Relaxed crystal structures

Cu12SnVAs2S16 (I-42m), relaxed in r2SCAN:
{"group": "I-42m", "cell": {"a": 10.521, "c": 10.563}, "sites": [["Cu", "8i", 0.2466, 0.2466, 0.5012], ["Cu", "16j", 0.0032, 0.2529, 0.7498], ["Sn", "2a", 0, 0, 0], ["V", "2b", 0, 0, 0.5], ["As", "4c", 0, 0.5, 0], ["S", "8i", 0.1195, 0.1195, 0.6228], ["S", "8i", 0.1331, 0.1331, 0.1337], ["S", "16j", 0.1238, 0.3731, 0.376]]}

V6SnSi (Pm-3), relaxed in PBEsol:
{"group": "Pm-3", "cell": {"a": 4.779}, "sites": [["V", "6f", 0.2665, 0, 0.5], ["Sn", "1a", 0, 0, 0], ["Si", "1b", 0.5, 0.5, 0.5]]}

V2MoSnH (Ama2), relaxed in r2SCAN:
{"group": "Ama2", "cell": {"a": 5.013, "b": 7.172, "c": 7.14}, "sites": [["V", "4a", 0, 0, 0], ["V", "4b", 0.25, 0.1286, 0.3951], ["Mo", "4b", 0.25, 0.3827, 0.1387], ["Sn", "4b", 0.25, 0.2597, 0.7615], ["H", "4b", 0.25, 0.1189, 0.1384]]}

VNi9Sn2 (P4/mmm), relaxed in r2SCAN:
{"group": "P4/mmm", "cell": {"a": 3.643, "c": 10.827}, "sites": [["V", "1a", 0, 0, 0], ["Ni", "1c", 0.5, 0.5, 0], ["Ni", "2e", 0, 0.5, 0.5], ["Ni", "2h", 0.5, 0.5, 0.3267], ["Ni", "4i", 0, 0.5, 0.1516], ["Sn", "2g", 0, 0, 0.3285]]}

NbVSnC (P-3m1), relaxed in r2SCAN:
{"group": "P-3m1", "cell": {"a": 3.193, "c": 13.36}, "sites": [["Nb", "2d", "1/3", "2/3", 0.0877], ["V", "2d", "1/3", "2/3", 0.43], ["Sn", "2d", "1/3", "2/3", 0.7361], ["C", "1a", 0, 0, 0], ["C", "1b", 0, 0, 0.5]]}

VNi15Sn4 (P4/mmm), relaxed in r2SCAN:
{"group": "P4/mmm", "cell": {"a": 3.662, "c": 18.187}, "sites": [["V", "1a", 0, 0, 0], ["Ni", "1c", 0.5, 0.5, 0], ["Ni", "2e", 0, 0.5, 0.5], ["Ni", "2h", 0.5, 0.5, 0.1928], ["Ni", "2h", 0.5, 0.5, 0.3973], ["Ni", "4i", 0, 0.5, 0.0896], ["Ni", "4i", 0, 0.5, 0.2956], ["Sn", "2g", 0, 0, 0.1948], ["Sn", "2g", 0, 0, 0.3984]]}

Nb2VSnH (Ama2), relaxed in r2SCAN:
{"group": "Ama2", "cell": {"a": 5.202, "b": 7.509, "c": 7.461}, "sites": [["Nb", "4b", 0.25, 0.1193, 0], ["Nb", "4b", 0.25, 0.3745, 0.2505], ["V", "4a", 0, 0, 0.3638], ["Sn", "4b", 0.25, 0.2494, 0.6225], ["H", "4b", 0.25, 0.3831, 0.987]]}

V2GaSn2 (Cmce), relaxed in r2SCAN:
{"group": "Cmce", "cell": {"a": 5.613, "b": 18.791, "c": 6.761}, "sites": [["V", "8e", 0.25, 0.1586, 0.25], ["V", "8f", 0, 0.0747, 0.5249], ["Ga", "8e", 0.25, 0.0158, 0.25], ["Sn", "8f", 0, 0.1102, 0.9224], ["Sn", "8f", 0, 0.2221, 0.5746]]}

YV6Sn6 (P6/mmm), relaxed in r2SCAN:
{"group": "P6/mmm", "cell": {"a": 5.477, "c": 9.219}, "sites": [["Y", "1a", 0, 0, 0], ["V", "6i", 0.5, 0, 0.2486], ["Sn", "2c", "1/3", "2/3", 0], ["Sn", "2d", "1/3", "2/3", 0.5], ["Sn", "2e", 0, 0, 0.3296]]}

YV6Sn4Sb2 (P6/mmm), no spin, relaxed in r2SCAN:
{"group": "P6/mmm", "cell": {"a": 5.524, "c": 9.042}, "sites": [["Y", "1a", 0, 0, 0], ["V", "6i", 0.5, 0, 0.2521], ["Sn", "2c", "1/3", "2/3", 0], ["Sb", "2d", "1/3", "2/3", 0.5], ["Sn", "2e", 0, 0, 0.3351]]}

VPd15Sn4 (P4/mmm), relaxed in r2SCAN:
{"group": "P4/mmm", "cell": {"a": 3.98, "c": 19.863}, "sites": [["V", "1a", 0, 0, 0], ["Pd", "1c", 0.5, 0.5, 0], ["Pd", "2e", 0, 0.5, 0.5], ["Pd", "2h", 0.5, 0.5, 0.1958], ["Pd", "2h", 0.5, 0.5, 0.3984], ["Pd", "4i", 0, 0.5, 0.0943], ["Pd", "4i", 0, 0.5, 0.2972], ["Sn", "2g", 0, 0, 0.1968], ["Sn", "2g", 0, 0, 0.399]]}

YV6Sn6 (P6/mmm), relaxed in PBEsol:
{"group": "P6/mmm", "cell": {"a": 5.434, "c": 9.143}, "sites": [["Y", "1a", 0, 0, 0], ["V", "6i", 0.5, 0, 0.2485], ["Sn", "2c", "1/3", "2/3", 0], ["Sn", "2d", "1/3", "2/3", 0.5], ["Sn", "2e", 0, 0, 0.3301]]}
